Relaxed structures: P63mc BeO(10-10) on Pm-3m RbCaF3(100)

5 cells of BeO(10-10) on 3 of RbCaF3(100), with [0001] along [010]; the film is strained by +1.6% and −1.0% in the plane and +0.0% along its normal. The learned potential PET-MAD placed the film on the substrate, for up to three pairs of terminations. DFT then relaxed up to 6 Å on each side of the interface, with the rest of the substrate held and the rest of the film rigid, and the same atoms of each slab alone.

The interface (70 Be, 15 Ca, 45 F, 70 O and 15 Rb atoms), relaxed in r2SCAN+rVV10:
215
Lattice="4.4376 0 0 0 13.313 0 0 0 50.4" pbc="T T F"
F 2.217 2.223 6.782
F 2.217 6.66 6.782
F 2.217 11.098 6.782
Rb 4.436 4.436 7.001
Rb 4.436 8.874 7.001
Rb 4.436 13.312 7.001
F 2.213 0 9.022
Ca 2.214 2.217 8.985
F 4.434 2.214 9.018
F 2.213 4.437 9.022
Ca 2.214 6.655 8.985
F 4.434 6.652 9.018
F 2.213 8.875 9.022
Ca 2.214 11.092 8.985
F 4.434 11.09 9.018
F 2.22 2.222 11.217
Rb 4.432 4.434 11.248
F 2.22 6.659 11.217
Rb 4.432 8.871 11.248
F 2.22 11.097 11.217
Rb 4.432 13.309 11.248
F 2.219 0 13.432
F 0 2.219 13.432
Ca 2.219 2.219 13.432
F 2.219 4.438 13.432
F 0 6.657 13.432
Ca 2.219 6.657 13.432
F 2.219 8.875 13.432
F 0 11.094 13.432
Ca 2.219 11.094 13.432
Rb 0 0 15.651
F 2.219 2.219 15.651
Rb 0 4.438 15.651
F 2.219 6.657 15.651
Rb 0 8.875 15.651
F 2.219 11.094 15.651
F 2.219 0 17.87
F 0 2.219 17.87
Ca 2.219 2.219 17.87
F 2.219 4.438 17.87
F 0 6.657 17.87
Ca 2.219 6.657 17.87
F 2.219 8.875 17.87
F 0 11.094 17.87
Ca 2.219 11.094 17.87
Rb 0 0 20.089
F 2.219 2.219 20.089
Rb 0 4.438 20.089
F 2.219 6.657 20.089
Rb 0 8.875 20.089
F 2.219 11.094 20.089
F 2.219 0 22.308
F 0 2.219 22.308
Ca 2.219 2.219 22.308
F 2.219 4.438 22.308
F 0 6.657 22.308
Ca 2.219 6.657 22.308
F 2.219 8.875 22.308
F 0 11.094 22.308
Ca 2.219 11.094 22.308
Rb 4.315 4.477 24.371
Rb 4.315 13.276 24.369
F 2.451 2.219 24.507
F 2.335 6.632 24.544
Rb 4.354 8.875 24.509
F 2.34 11.12 24.544
F 1.92 0.003 26.228
F 1.924 4.437 26.228
F 2.116 8.876 26.229
Ca 2.108 2.22 26.698
Ca 2.141 6.683 26.808
Ca 2.142 11.07 26.808
F 4.365 2.221 27.339
F 4.385 7.116 27.337
F 4.385 10.637 27.338
Be 4.032 2.22 28.945
Be 4.042 7.513 28.926
Be 4.042 10.24 28.926
O 2.439 2.22 28.978
O 2.482 4.91 28.976
O 2.451 7.52 28.971
O 2.451 10.233 28.971
O 2.482 12.843 28.976
Be 3.977 4.891 29.251
Be 3.977 12.863 29.251
O 0.214 8.877 29.595
Be 1.893 8.877 29.608
O 0.221 0.89 29.677
Be 1.899 0.875 29.656
O 0.22 3.55 29.677
Be 1.899 3.565 29.656
O 0.231 6.207 29.726
Be 1.907 6.223 29.719
O 0.231 11.547 29.726
Be 1.907 11.53 29.718
O 2.438 8.877 31.244
Be 4.097 8.877 31.212
O 2.443 0.886 31.264
Be 4.101 0.901 31.284
Be 4.101 3.539 31.284
O 2.443 3.554 31.264
O 2.447 6.215 31.289
Be 4.106 6.236 31.297
O 2.447 11.538 31.288
Be 4.106 11.518 31.297
O 0.225 2.22 32.036
Be 1.901 2.22 32.028
O 0.222 4.879 32.037
Be 1.897 4.883 32.04
O 0.224 7.559 32.029
Be 1.898 7.56 32.028
O 0.224 10.194 32.029
Be 1.898 10.193 32.028
O 0.222 12.874 32.037
Be 1.897 12.869 32.04
O 2.442 2.219 33.585
Be 4.11 2.221 33.588
O 2.442 4.882 33.585
Be 4.11 4.884 33.588
O 2.442 7.544 33.585
Be 4.11 7.547 33.588
O 2.442 10.207 33.585
Be 4.11 10.209 33.588
O 2.442 12.869 33.585
Be 4.11 12.872 33.588
O 0.223 0.888 34.369
Be 1.891 0.89 34.365
O 0.223 3.551 34.369
Be 1.891 3.553 34.365
O 0.223 6.213 34.369
Be 1.891 6.215 34.365
O 0.223 8.876 34.369
Be 1.891 8.878 34.365
O 0.223 11.539 34.369
Be 1.891 11.54 34.365
O 2.442 0.888 35.915
Be 4.11 0.89 35.918
O 2.442 3.55 35.915
Be 4.11 3.553 35.918
O 2.442 6.213 35.915
Be 4.11 6.215 35.918
O 2.442 8.876 35.915
Be 4.11 8.878 35.918
O 2.442 11.538 35.915
Be 4.11 11.541 35.918
O 0.223 2.219 36.698
Be 1.891 2.221 36.695
O 0.223 4.882 36.698
Be 1.891 4.884 36.695
O 0.223 7.545 36.698
Be 1.891 7.546 36.695
O 0.223 10.207 36.698
Be 1.891 10.209 36.695
O 0.223 12.87 36.698
Be 1.891 12.872 36.695
O 2.442 2.219 38.244
Be 4.11 2.221 38.247
O 2.442 4.882 38.244
Be 4.11 4.884 38.247
O 2.442 7.544 38.244
Be 4.11 7.547 38.247
O 2.442 10.207 38.244
Be 4.11 10.209 38.247
O 2.442 12.869 38.244
Be 4.11 12.872 38.247
O 0.223 0.888 39.028
Be 1.891 0.89 39.024
O 0.223 3.551 39.028
Be 1.891 3.553 39.024
O 0.223 6.213 39.028
Be 1.891 6.215 39.024
O 0.223 8.876 39.028
Be 1.891 8.878 39.024
O 0.223 11.539 39.028
Be 1.891 11.54 39.024
O 2.446 0.889 40.576
Be 4.122 0.889 40.584
O 2.446 3.552 40.576
Be 4.122 3.552 40.584
O 2.446 6.215 40.576
Be 4.122 6.214 40.584
O 2.446 8.877 40.576
Be 4.122 8.877 40.584
O 2.446 11.54 40.576
Be 4.122 11.539 40.584
O 0.231 2.22 41.338
Be 1.876 2.221 41.305
O 0.231 4.883 41.338
Be 1.876 4.884 41.305
O 0.231 7.545 41.338
Be 1.876 7.546 41.305
O 0.231 10.208 41.338
Be 1.876 10.209 41.305
O 0.231 12.871 41.338
Be 1.876 12.871 41.305
O 2.448 2.22 42.932
O 2.448 4.883 42.932
O 2.448 7.545 42.932
O 2.448 10.208 42.932
O 2.448 12.87 42.932
Be 4.127 2.222 42.994
Be 4.127 4.884 42.994
Be 4.127 7.547 42.994
Be 4.127 10.21 42.994
Be 4.127 12.872 42.994
Be 1.744 0.889 43.404
Be 1.744 3.552 43.404
Be 1.744 6.215 43.404
Be 1.744 8.877 43.404
Be 1.744 11.54 43.404
O 0.258 0.89 43.627
O 0.258 3.553 43.627
O 0.258 6.216 43.627
O 0.258 8.878 43.627
O 0.258 11.541 43.627

The strained slab of P63mc BeO(10-10) alone (70 Be and 70 O atoms), relaxed in r2SCAN+rVV10:
140
Lattice="4.4376 0 0 0 13.313 0 0 0 28" pbc="T T F"
O 2.473 2.22 6.67
O 2.473 4.883 6.67
O 2.473 7.545 6.67
O 2.473 10.208 6.67
O 2.473 12.87 6.67
Be 3.958 2.22 6.883
Be 3.958 4.883 6.883
Be 3.958 7.545 6.883
Be 3.958 10.208 6.883
Be 3.958 12.871 6.883
Be 1.904 0.889 7.295
Be 1.904 3.551 7.295
Be 1.904 6.214 7.295
Be 1.904 8.877 7.295
Be 1.904 11.539 7.295
O 0.221 0.889 7.361
O 0.221 3.552 7.361
O 0.221 6.214 7.361
O 0.221 8.877 7.361
O 0.221 11.539 7.361
O 2.446 0.888 8.964
Be 4.093 0.889 8.992
O 2.446 3.551 8.964
Be 4.093 3.551 8.992
O 2.446 6.214 8.964
Be 4.093 6.214 8.992
O 2.446 8.876 8.964
Be 4.093 8.877 8.992
O 2.446 11.538 8.964
Be 4.093 11.539 8.992
O 0.223 2.22 9.726
Be 1.904 2.22 9.717
O 0.223 4.883 9.726
Be 1.904 4.882 9.717
O 0.223 7.545 9.726
Be 1.904 7.545 9.717
O 0.223 10.208 9.726
Be 1.904 10.207 9.717
O 0.223 12.871 9.726
Be 1.904 12.87 9.717
O 2.44 2.219 11.279
Be 4.108 2.221 11.282
O 2.44 4.881 11.279
Be 4.108 4.884 11.282
O 2.44 7.544 11.279
Be 4.108 7.546 11.282
O 2.44 10.206 11.279
Be 4.108 10.209 11.282
O 2.44 12.869 11.279
Be 4.108 12.872 11.282
O 0.222 0.888 12.062
Be 1.889 0.89 12.059
O 0.222 3.55 12.062
Be 1.889 3.552 12.059
O 0.222 6.213 12.062
Be 1.889 6.215 12.059
O 0.222 8.876 12.062
Be 1.889 8.877 12.059
O 0.222 11.538 12.062
Be 1.889 11.54 12.059
O 2.44 0.887 13.609
Be 4.108 0.89 13.611
O 2.44 3.55 13.609
Be 4.108 3.552 13.611
O 2.44 6.213 13.609
Be 4.108 6.215 13.611
O 2.44 8.875 13.609
Be 4.108 8.878 13.611
O 2.44 11.538 13.609
Be 4.108 11.54 13.611
O 0.222 2.219 14.392
Be 1.889 2.221 14.388
O 0.222 4.882 14.392
Be 1.889 4.883 14.388
O 0.222 7.544 14.392
Be 1.889 7.546 14.388
O 0.222 10.207 14.392
Be 1.889 10.209 14.388
O 0.222 12.869 14.392
Be 1.889 12.871 14.388
O 2.44 2.219 15.938
Be 4.108 2.221 15.941
O 2.44 4.881 15.938
Be 4.108 4.884 15.941
O 2.44 7.544 15.938
Be 4.108 7.546 15.941
O 2.44 10.206 15.938
Be 4.108 10.209 15.941
O 2.44 12.869 15.938
Be 4.108 12.872 15.941
O 0.222 0.888 16.721
Be 1.889 0.89 16.718
O 0.222 3.55 16.721
Be 1.889 3.552 16.718
O 0.222 6.213 16.721
Be 1.889 6.215 16.718
O 0.222 8.876 16.721
Be 1.889 8.877 16.718
O 0.222 11.538 16.721
Be 1.889 11.54 16.718
O 2.444 0.889 18.27
Be 4.121 0.889 18.278
O 2.444 3.552 18.27
Be 4.121 3.551 18.278
O 2.444 6.214 18.27
Be 4.121 6.214 18.278
O 2.444 8.877 18.27
Be 4.121 8.876 18.278
O 2.444 11.539 18.27
Be 4.121 11.539 18.278
O 0.229 2.22 19.032
Be 1.875 2.221 18.999
O 0.229 4.882 19.032
Be 1.875 4.883 18.999
O 0.229 7.545 19.032
Be 1.875 7.546 18.999
O 0.229 10.208 19.032
Be 1.875 10.209 18.999
O 0.229 12.87 19.032
Be 1.875 12.871 18.999
O 2.446 2.22 20.626
O 2.446 4.882 20.626
O 2.446 7.545 20.626
O 2.446 10.207 20.626
O 2.446 12.87 20.626
Be 4.126 2.221 20.688
Be 4.126 4.884 20.688
Be 4.126 7.547 20.688
Be 4.126 10.209 20.688
Be 4.126 12.872 20.688
Be 1.743 0.889 21.098
Be 1.743 3.552 21.098
Be 1.743 6.214 21.098
Be 1.743 8.877 21.098
Be 1.743 11.539 21.098
O 0.256 0.89 21.32
O 0.256 3.553 21.32
O 0.256 6.215 21.32
O 0.256 8.878 21.32
O 0.256 11.54 21.32

The interface (70 Be, 15 Ca, 45 F, 70 O and 15 Rb atoms), relaxed in r2SCAN+rVV10:
215
Lattice="4.4376 0 0 0 13.313 0 0 0 50.4" pbc="T T F"
F 2.211 0 7.018
Ca 2.216 2.218 7.028
F 4.434 2.216 7.023
F 2.211 4.437 7.018
Ca 2.216 6.655 7.028
F 4.434 6.654 7.023
F 2.211 8.875 7.018
Ca 2.216 11.093 7.028
F 4.434 11.091 7.023
Rb 4.434 0 9.166
F 2.22 2.219 9.187
Rb 4.434 4.438 9.166
F 2.22 6.656 9.187
Rb 4.434 8.875 9.166
F 2.22 11.094 9.187
F 2.219 0 11.409
F 0 2.219 11.409
Ca 2.219 2.219 11.409
F 2.219 4.438 11.409
F 0 6.657 11.409
Ca 2.219 6.657 11.409
F 2.219 8.875 11.409
F 0 11.094 11.409
Ca 2.219 11.094 11.409
Rb 0 0 13.627
F 2.219 2.219 13.627
Rb 0 4.438 13.627
F 2.219 6.657 13.627
Rb 0 8.875 13.627
F 2.219 11.094 13.627
F 2.219 0 15.846
F 0 2.219 15.846
Ca 2.219 2.219 15.846
F 2.219 4.438 15.846
F 0 6.657 15.846
Ca 2.219 6.657 15.846
F 2.219 8.875 15.846
F 0 11.094 15.846
Ca 2.219 11.094 15.846
Rb 0 0 18.065
F 2.219 2.219 18.065
Rb 0 4.438 18.065
F 2.219 6.657 18.065
Rb 0 8.875 18.065
F 2.219 11.094 18.065
F 2.219 0 20.284
F 0 2.219 20.284
Ca 2.219 2.219 20.284
F 2.219 4.438 20.284
F 0 6.657 20.284
Ca 2.219 6.657 20.284
F 2.219 8.875 20.284
F 0 11.094 20.284
Ca 2.219 11.094 20.284
Rb 0 0.036 22.439
Rb 4.428 4.435 22.437
Rb 0 8.835 22.438
F 2.226 2.132 22.504
F 2.225 6.738 22.502
F 2.202 11.092 22.493
F 2.202 4.433 24.368
F 4.394 11.085 24.526
F 4.431 2.145 24.59
F 4.429 6.718 24.585
F 2.109 0.005 24.699
Ca 2.213 2.253 24.743
Ca 2.212 6.613 24.74
F 2.104 8.861 24.698
Ca 2.172 11.089 24.685
Rb 0.064 4.436 26.44
Rb 4.28 8.977 26.439
Rb 4.287 13.191 26.44
F 2.423 2.724 26.984
F 2.424 6.154 26.983
F 2.435 11.091 26.979
Be 2.111 3.058 28.649
Be 2.111 5.82 28.649
Be 2.099 11.095 28.638
O 0.548 3.103 28.742
O 0.548 5.775 28.741
O 0.532 11.096 28.712
O 0.588 0.445 28.8
O 0.589 8.433 28.801
Be 2.07 0.453 29.072
Be 2.07 8.425 29.072
O 2.748 4.439 29.318
Be 0.001 1.808 29.433
Be 4.436 4.439 29.418
Be 0.001 7.069 29.434
Be 0.005 9.793 29.446
O 2.76 9.776 29.41
Be 0.005 12.398 29.446
O 2.76 12.414 29.409
O 2.765 1.773 29.457
O 2.765 7.104 29.456
O 0.543 1.78 31.041
Be 2.197 1.809 31.047
O 0.535 4.439 31.017
Be 2.194 4.439 30.951
O 0.543 7.098 31.042
Be 2.198 7.069 31.047
O 0.542 9.771 31.035
Be 2.197 9.785 31.042
O 0.542 12.419 31.035
Be 2.197 12.407 31.042
O 2.754 0.441 31.781
Be 4.433 0.452 31.79
O 2.759 3.123 31.778
Be 4.433 3.118 31.785
O 2.758 5.755 31.778
Be 4.433 5.759 31.785
O 2.754 8.437 31.781
Be 4.433 8.425 31.791
O 2.763 11.096 31.791
Be 4.436 11.095 31.799
O 0.538 0.444 33.34
Be 2.206 0.446 33.343
O 0.538 3.107 33.34
Be 2.206 3.109 33.343
O 0.538 5.769 33.34
Be 2.206 5.772 33.343
O 0.538 8.432 33.34
Be 2.206 8.434 33.343
O 0.538 11.094 33.34
Be 2.206 11.097 33.343
O 2.757 1.776 34.123
Be 4.425 1.778 34.12
O 2.757 4.438 34.123
Be 4.425 4.44 34.12
O 2.757 7.101 34.123
Be 4.425 7.103 34.12
O 2.757 9.763 34.123
Be 4.425 9.765 34.12
O 2.757 12.426 34.123
Be 4.425 12.428 34.12
O 0.538 1.775 35.67
Be 2.206 1.778 35.672
O 0.538 4.438 35.67
Be 2.206 4.44 35.672
O 0.538 7.1 35.67
Be 2.206 7.103 35.672
O 0.538 9.763 35.67
Be 2.206 9.766 35.672
O 0.538 12.426 35.67
Be 2.206 12.428 35.672
Be 4.425 0.446 36.449
Be 4.425 3.109 36.449
Be 4.425 5.771 36.449
Be 4.425 8.434 36.449
Be 4.425 11.097 36.449
O 2.757 0.444 36.453
O 2.757 3.107 36.453
O 2.757 5.77 36.453
O 2.757 8.432 36.453
O 2.757 11.095 36.453
O 0.538 0.444 37.999
Be 2.206 0.446 38.002
O 0.538 3.107 37.999
Be 2.206 3.109 38.002
O 0.538 5.769 37.999
Be 2.206 5.772 38.002
O 0.538 8.432 37.999
Be 2.206 8.434 38.002
O 0.538 11.094 37.999
Be 2.206 11.097 38.002
O 2.757 1.776 38.782
Be 4.425 1.778 38.779
O 2.757 4.438 38.782
Be 4.425 4.44 38.779
O 2.757 7.101 38.782
Be 4.425 7.103 38.779
O 2.757 9.763 38.782
Be 4.425 9.765 38.779
O 2.757 12.426 38.782
Be 4.425 12.428 38.779
O 0.542 1.777 40.331
Be 2.219 1.777 40.339
O 0.542 4.44 40.331
Be 2.219 4.439 40.339
O 0.542 7.102 40.331
Be 2.219 7.102 40.339
O 0.542 9.765 40.331
Be 2.219 9.764 40.339
O 0.542 12.427 40.331
Be 2.219 12.427 40.339
O 2.764 0.445 41.093
Be 4.41 0.446 41.06
O 2.764 3.108 41.093
Be 4.41 3.109 41.06
O 2.764 5.77 41.093
Be 4.41 5.771 41.06
O 2.764 8.433 41.093
Be 4.41 8.434 41.06
O 2.764 11.096 41.093
Be 4.41 11.096 41.06
O 0.544 0.445 42.687
Be 2.223 0.447 42.749
O 0.544 3.108 42.687
Be 2.223 3.109 42.749
O 0.544 5.77 42.687
Be 2.223 5.772 42.749
O 0.544 8.433 42.687
Be 2.223 8.434 42.749
O 0.544 11.095 42.687
Be 2.223 11.097 42.749
Be 4.278 1.777 43.159
Be 4.278 4.44 43.159
Be 4.278 7.102 43.159
Be 4.278 9.765 43.159
Be 4.278 12.427 43.159
O 2.791 1.778 43.382
O 2.791 4.44 43.382
O 2.791 7.103 43.382
O 2.791 9.766 43.382
O 2.791 12.428 43.382
